Relaxed crystal structures

Y3NbO7 (C2221), relaxed in HSE06:
{"group": "C222_1", "cell": {"a": 7.526, "b": 10.459, "c": 7.401}, "sites": [["Y", "4a", 0.0392, 0, 0], ["Y", "8c", 0.2324, 0.2678, 0.7594], ["Nb", "4a", 0.5027, 0, 0], ["O", "4b", 0, 0.1285, 0.25], ["O", "4b", 0, 0.5683, 0.25], ["O", "4b", 0, 0.8597, 0.25], ["O", "8c", 0.1754, 0.3717, 0.0452], ["O", "8c", 0.2055, 0.3771, 0.4775]]}

Nb3O7F (Cmm2), relaxed in HSE06:
{"group": "Cmm2", "cell": {"a": 6.617, "b": 10.198, "c": 4.016}, "sites": [["Nb", "2a", 0, 0, 0.025], ["Nb", "4e", 0, 0.3151, -0.0822], ["F", "2a", 0, 0, 0.504], ["O", "4e", 0, 0.3034, 0.4801], ["O", "2b", 0, 0.5, -0.0376], ["O", "8f", 0.1877, 0.1413, -0.0286]]}

Nb3O7F (Pmmn), relaxed in HSE06:
{"group": "Pmmn", "origin": 1, "cell": {"a": 6.387, "b": 10.626, "c": 3.948}, "sites": [["Nb", "2a", 0, 0, 0.0649], ["Nb", "4e", 0, 0.3015, -0.0536], ["O", "2a", 0, 0, 0.5091], ["O", "4e", 0, 0.3093, 0.5017], ["F", "2b", 0, 0.5, -0.0171], ["O", "8g", 0.192, 0.1453, -0.0042]]}

Nb3O7F (Cm), relaxed in HSE06:
{"group": "Cm", "cell": {"a": 21.269, "b": 3.795, "c": 3.935, "beta": 90.03}, "sites": [["Nb", "2a", 0, 0, 0.045], ["Nb", "2a", 0.1961, 0, -0.0677], ["Nb", "2a", 0.8226, 0, 0.0574], ["F", "2a", 0.1056, 0, -0.0015], ["O", "2a", 0.9077, 0, 0.0132], ["O", "2a", 0.2938, 0, -0.003], ["O", "2a", 0.7153, 0, -0.0056], ["O", "2a", 0.5108, 0, -0.0153], ["O", "2a", 0.0077, 0, 0.4929], ["O", "2a", 0.1909, 0, 0.4877], ["O", "2a", 0.8162, 0, 0.5079]]}

PbTi3O7 (P21/m), relaxed in HSE06:
{"group": "P2_1/m", "cell": {"a": 10.758, "b": 3.793, "c": 6.6, "beta": 98.31}, "sites": [["Pb", "2e", 0.1496, 0.25, 0.0009], ["Ti", "2e", 0.1015, 0.75, 0.4486], ["Ti", "2e", 0.3455, 0.75, 0.744], ["Ti", "2e", 0.4342, 0.75, 0.3037], ["O", "2e", 0.0572, 0.75, 0.1693], ["O", "2e", 0.0721, 0.25, 0.4746], ["O", "2e", 0.1781, 0.75, 0.7476], ["O", "2e", 0.2865, 0.75, 0.4359], ["O", "2e", 0.3847, 0.25, 0.7454], ["O", "2e", 0.3698, 0.75, 0.0454], ["O", "2e", 0.4786, 0.25, 0.354]]}

Ti3SnO7 (P21/m), relaxed in HSE06:
{"group": "P2_1/m", "cell": {"a": 10.734, "b": 3.769, "c": 6.552, "beta": 98.08}, "sites": [["Sn", "2e", 0.1384, 0.25, 0.9999], ["Ti", "2e", 0.1048, 0.75, 0.4519], ["Ti", "2e", 0.3446, 0.75, 0.7491], ["Ti", "2e", 0.4346, 0.75, 0.3043], ["O", "2e", 0.0502, 0.75, 0.1591], ["O", "2e", 0.0718, 0.25, 0.4684], ["O", "2e", 0.1744, 0.75, 0.7493], ["O", "2e", 0.2835, 0.75, 0.4328], ["O", "2e", 0.3834, 0.25, 0.7412], ["O", "2e", 0.3748, 0.75, 0.0429], ["O", "2e", 0.4805, 0.25, 0.3555]]}

Bi3NbO7 (C2221), relaxed in HSE06:
{"group": "C222_1", "cell": {"a": 7.873, "b": 10.904, "c": 7.587}, "sites": [["Bi", "4a", 0.0508, 0, 0], ["Bi", "8c", 0.2389, 0.2547, 0.7581], ["Nb", "4a", 0.507, 0, 0], ["O", "4b", 0, 0.1353, 0.25], ["O", "4b", 0, 0.5531, 0.25], ["O", "4b", 0, 0.8617, 0.25], ["O", "8c", 0.1593, 0.3706, 0.0526], ["O", "8c", 0.2037, 0.3854, 0.4605]]}

Bi3RuO7 (P-1), relaxed in HSE06:
{"group": "P-1", "cell": {"a": 6.528, "b": 7.063, "c": 7.463, "alpha": 74.07, "beta": 89.36, "gamma": 75.29}, "sites": [["Bi", "2i", 0.266, 0.5028, 0.3729], ["Bi", "2i", 0.249, 0.5668, 0.8566], ["Bi", "2i", 0.4816, 0.0091, 0.7552], ["Ru", "1a", 0, 0, 0], ["Ru", "1b", 0, 0, 0.5], ["O", "2i", 0.0894, 0.9349, 0.7664], ["O", "2i", 0.1236, 0.7112, 0.5377], ["O", "2i", 0.1077, 0.7103, 0.1124], ["O", "2i", 0.2707, 0.0535, 0.4445], ["O", "2i", 0.2761, 0.0445, 0.0249], ["O", "2i", 0.4724, 0.3353, 0.1452], ["O", "2i", 0.4668, 0.3759, 0.6813]]}

PdTi3O7 (P21/m), relaxed in HSE06:
{"group": "P2_1/m", "cell": {"a": 13.148, "b": 3.754, "c": 6.139, "beta": 99.35}, "sites": [["Pd", "2e", 0.2505, 0.75, 0.0963], ["Ti", "2e", 0.0884, 0.75, 0.4892], ["Ti", "2e", 0.3433, 0.75, 0.7015], ["Ti", "2e", 0.466, 0.75, 0.2984], ["O", "2e", 0.1253, 0.75, 0.2365], ["O", "2e", 0.0611, 0.25, 0.5483], ["O", "2e", 0.2098, 0.75, 0.737], ["O", "2e", 0.3322, 0.75, 0.3923], ["O", "2e", 0.3864, 0.25, 0.7173], ["O", "2e", 0.394, 0.75, 0.0201], ["O", "2e", 0.4931, 0.25, 0.352]]}

NiTi3O7 (P21/m), no spin, relaxed in HSE06:
{"group": "P2_1/m", "cell": {"a": 12.922, "b": 3.774, "c": 5.991, "beta": 98.65}, "sites": [["Ni", "2e", 0.2509, 0.75, 0.1066], ["Ti", "2e", 0.0898, 0.75, 0.4941], ["Ti", "2e", 0.3406, 0.75, 0.7032], ["Ti", "2e", 0.4663, 0.75, 0.299], ["O", "2e", 0.1314, 0.75, 0.2375], ["O", "2e", 0.0615, 0.25, 0.5493], ["O", "2e", 0.2077, 0.75, 0.7609], ["O", "2e", 0.3274, 0.75, 0.389], ["O", "2e", 0.3846, 0.25, 0.7205], ["O", "2e", 0.3862, 0.75, 0.0266], ["O", "2e", 0.4941, 0.25, 0.3494]]}

SrTi3O7 (P21/m), relaxed in HSE06:
{"group": "P2_1/m", "cell": {"a": 10.723, "b": 3.784, "c": 6.638, "beta": 97.73}, "sites": [["Sr", "2e", 0.1569, 0.25, -0.0051], ["Ti", "2e", 0.0999, 0.75, 0.4432], ["Ti", "2e", 0.3433, 0.75, 0.7421], ["Ti", "2e", 0.4333, 0.75, 0.3028], ["O", "2e", 0.0708, 0.75, 0.175], ["O", "2e", 0.0738, 0.25, 0.482], ["O", "2e", 0.179, 0.75, 0.7502], ["O", "2e", 0.2908, 0.75, 0.445], ["O", "2e", 0.3859, 0.25, 0.7593], ["O", "2e", 0.356, 0.75, 0.0541], ["O", "2e", 0.4763, 0.25, 0.3511]]}

V3O7F (Pmmn), relaxed in HSE06:
{"group": "Pmmn", "origin": 1, "cell": {"a": 5.651, "b": 9.748, "c": 5.091}, "sites": [["V", "2a", 0, 0, 0.0871], ["V", "4e", 0, 0.2954, -0.1135], ["O", "2a", 0, 0, 0.3903], ["O", "4e", 0, 0.2758, 0.5868], ["F", "2b", 0, 0.5, -0.1905], ["O", "8g", 0.2059, 0.1388, -0.0225]]}

PbTi3O7 (P21/m), relaxed in HSE06:
{"group": "P2_1/m", "cell": {"a": 9.273, "b": 3.767, "c": 9.188, "beta": 89.73}, "sites": [["Pb", "2e", 0.3544, 0.75, 0.3864], ["Ti", "2e", 0.224, 0.25, 0.6553], ["Ti", "2e", 0.1324, 0.25, -0.0325], ["Ti", "2e", 0.0323, 0.25, 0.2831], ["O", "2e", 0.1792, 0.75, 0.6414], ["O", "2e", 0.0756, 0.75, 0.9448], ["O", "2e", 0.981, 0.75, 0.2556], ["O", "2e", 0.3949, 0.25, 0.5474], ["O", "2e", 0.286, 0.25, 0.8419], ["O", "2e", 0.193, 0.25, 0.1512], ["O", "2e", 0.1345, 0.25, 0.4385]]}

PbTi3O7 (P21/m), relaxed in HSE06:
{"group": "P2_1/m", "cell": {"a": 13.018, "b": 3.777, "c": 6.255, "beta": 107.92}, "sites": [["Pb", "2e", 0.0931, 0.25, 0.2389], ["Ti", "2e", 0.2277, 0.75, -0.0121], ["Ti", "2e", 0.3451, 0.75, 0.6524], ["Ti", "2e", 0.4583, 0.75, 0.2864], ["O", "2e", 0.085, 0.75, 0.0235], ["O", "2e", 0.2197, 0.25, 0.0266], ["O", "2e", 0.211, 0.75, 0.6787], ["O", "2e", 0.3184, 0.75, 0.3376], ["O", "2e", 0.3865, 0.25, 0.6833], ["O", "2e", 0.387, 0.75, -0.006], ["O", "2e", 0.491, 0.25, 0.349]]}
